Relaxed structures from a DFT study of a free-standing (110) film of 4 cation layers cut from rutile (P42/mnm) TiO2; 2×1 cell, with 2 NH3 taken up on each face per 38 Å² cell

They can include metastable forms, forms that only their symmetry keeps from distorting, and reference structures, such as a clean host or a free molecule. Many lattices were held, and may come from another functional. Learned potentials proposed many of the starting structures, and made any amorphous part.

A film (12 H, 4 N, 32 O and 16 Ti atoms), relaxed in r2SCAN+rVV10:
64
Lattice="5.9013 0 0 0 6.4826 0 0 0 29.5" pbc="T T F"
H 0.052 0.407 7.011
H 3.004 6.07 7.009
H 2.181 0.926 7.548
H 3.79 0.964 7.513
H 0.841 5.513 7.513
H 5.132 5.548 7.549
N 3.003 0.347 7.68
N 0.052 6.128 7.681
O 3.02 3.22 8.546
O 0.07 3.258 8.546
Ti 1.546 3.239 9.668
Ti 4.497 3.237 9.669
O 1.513 1.248 9.79
O 4.523 1.247 9.788
O 1.573 5.23 9.79
O 4.464 5.228 9.793
Ti 0.07 0.01 10.022
Ti 3.021 6.467 10.022
O 3.019 3.221 11.098
O 0.068 3.255 11.098
O 3.018 0.017 11.85
O 0.068 6.465 11.85
Ti 0.066 3.244 12.935
Ti 3.016 3.233 12.935
O 1.538 1.967 13.103
O 4.499 1.967 13.103
O 1.548 4.514 13.101
O 4.488 4.514 13.101
Ti 1.541 6.479 13.243
Ti 4.492 6.479 13.243
O 0.067 0.002 14.403
O 3.017 6.479 14.403
O 0.067 3.247 15.095
O 3.017 3.241 15.095
Ti 1.543 3.251 16.256
Ti 4.494 3.251 16.256
O 1.546 1.276 16.396
O 4.486 1.276 16.395
O 1.536 5.212 16.396
O 4.497 5.212 16.396
Ti 0.065 0.013 16.562
Ti 3.016 0.003 16.562
O 0.065 3.227 17.649
O 3.016 3.26 17.649
O 0.065 0.018 18.4
O 3.015 6.467 18.4
Ti 3.017 3.228 19.477
Ti 0.066 3.255 19.477
O 1.568 1.992 19.71
O 4.459 1.99 19.707
O 1.508 4.493 19.708
O 4.519 4.491 19.711
Ti 1.54 0.001 19.829
Ti 4.491 6.481 19.829
O 0.065 0.019 20.951
O 3.015 6.464 20.952
N 0.046 2.888 21.818
N 2.997 3.591 21.817
H 5.124 2.31 21.947
H 2.173 4.168 21.947
H 0.832 2.27 21.986
H 3.783 4.209 21.986
H 2.998 2.83 22.487
H 0.047 3.647 22.491

A film (12 H, 4 N, 32 O and 16 Ti atoms), relaxed in r2SCAN+rVV10:
64
Lattice="5.9013 0 0 0 6.4826 0 0 0 29.5" pbc="T T F"
H 2.95 0.392 7.013
H 0 6.056 7.017
H 0.799 0.939 7.532
H 5.09 0.926 7.541
H 2.14 5.523 7.543
H 3.75 5.513 7.533
N 5.9 0.335 7.687
N 2.95 6.116 7.686
O 0.004 3.21 8.551
O 2.954 3.247 8.551
Ti 1.48 3.228 9.674
Ti 4.431 3.229 9.674
O 1.507 1.237 9.793
O 4.399 1.238 9.794
O 1.448 5.219 9.795
O 4.458 5.219 9.795
Ti 2.955 0.002 10.025
Ti 0.004 6.455 10.025
O 0.002 3.211 11.103
O 2.953 3.247 11.103
O 0.002 0.007 11.853
O 2.952 6.457 11.853
Ti 0.003 3.228 12.941
Ti 2.953 3.242 12.94
O 1.483 1.959 13.106
O 4.42 1.959 13.106
O 1.469 4.506 13.104
O 4.433 4.506 13.105
Ti 1.477 6.478 13.245
Ti 4.428 6.478 13.245
O 0.001 6.478 14.405
O 2.952 6.47 14.405
O 0 3.228 15.094
O 2.951 3.236 15.094
Ti 1.476 3.238 16.255
Ti 4.426 3.238 16.254
O 1.482 1.265 16.395
O 4.419 1.265 16.395
O 1.469 5.2 16.393
O 4.433 5.2 16.393
Ti 0.002 0.001 16.559
Ti 2.953 6.472 16.559
O 0 3.215 17.645
O 2.951 3.248 17.645
O 0 0.005 18.396
O 2.951 6.451 18.397
Ti 0.001 3.24 19.473
Ti 2.951 3.213 19.473
O 1.506 1.976 19.703
O 4.397 1.977 19.703
O 1.446 4.477 19.706
O 4.456 4.477 19.705
Ti 1.476 6.467 19.825
Ti 4.427 6.467 19.825
O 0 0.005 20.948
O 2.951 6.45 20.948
N 0.003 2.872 21.813
N 2.954 3.574 21.813
H 0.81 2.276 21.961
H 5.102 2.271 21.964
H 2.15 4.174 21.966
H 3.761 4.169 21.963
H 2.953 2.812 22.482
H 0.002 3.631 22.487

A film (12 H, 4 N, 32 O and 16 Ti atoms), relaxed in r2SCAN+rVV10:
64
Lattice="5.9013 0 0 0 6.4826 0 0 0 30.6" pbc="T T F"
H 5.774 0.895 7.029
H 1.218 1.795 6.988
N 0.643 1.225 7.601
H 0.268 1.881 8.291
H 2.169 0.194 8.422
H 3.828 0.277 8.441
H 3.085 5.302 8.693
N 3.024 6.306 8.859
O 0.095 3.283 9.668
O 3.044 3.308 9.665
O 4.543 1.267 10.836
Ti 1.569 3.284 10.773
Ti 4.522 3.286 10.771
O 1.553 1.273 10.867
O 1.536 5.275 10.913
O 4.558 5.273 10.909
Ti 3.04 0.054 11.081
Ti 0.094 0.03 11.233
O 0.093 3.253 12.219
O 3.048 3.259 12.211
O 3.049 0.043 12.965
O 0.093 0.055 13.003
Ti 3.044 3.274 14.046
Ti 0.093 3.27 14.052
O 1.574 2.004 14.232
O 4.518 2.004 14.235
O 1.569 4.552 14.214
O 4.522 4.552 14.217
Ti 1.588 0.031 14.378
Ti 4.504 0.031 14.378
O 0.097 0.035 15.529
O 3.045 0.029 15.541
O 0.097 3.284 16.219
O 3.047 3.287 16.218
Ti 1.572 3.282 17.378
Ti 4.522 3.282 17.378
O 1.579 1.313 17.523
O 4.515 1.313 17.523
O 1.567 5.251 17.529
O 4.528 5.251 17.528
Ti 0.095 0.046 17.69
Ti 3.045 0.035 17.705
O 0.098 3.264 18.773
O 3.049 3.297 18.773
O 3.049 0.026 19.535
O 0.098 0.062 19.531
Ti 0.099 3.297 20.6
Ti 3.05 3.27 20.601
O 1.605 2.033 20.836
O 4.496 2.033 20.836
O 1.545 4.534 20.833
O 4.555 4.535 20.832
Ti 1.575 0.042 20.962
Ti 4.529 0.043 20.962
O 3.05 0.023 22.084
O 0.1 0.061 22.086
N 0.103 2.939 22.942
N 3.053 3.634 22.942
H 0.911 2.345 23.091
H 5.202 2.338 23.097
H 2.251 4.234 23.097
H 3.861 4.23 23.09
H 3.054 2.873 23.612
H 0.102 3.702 23.611
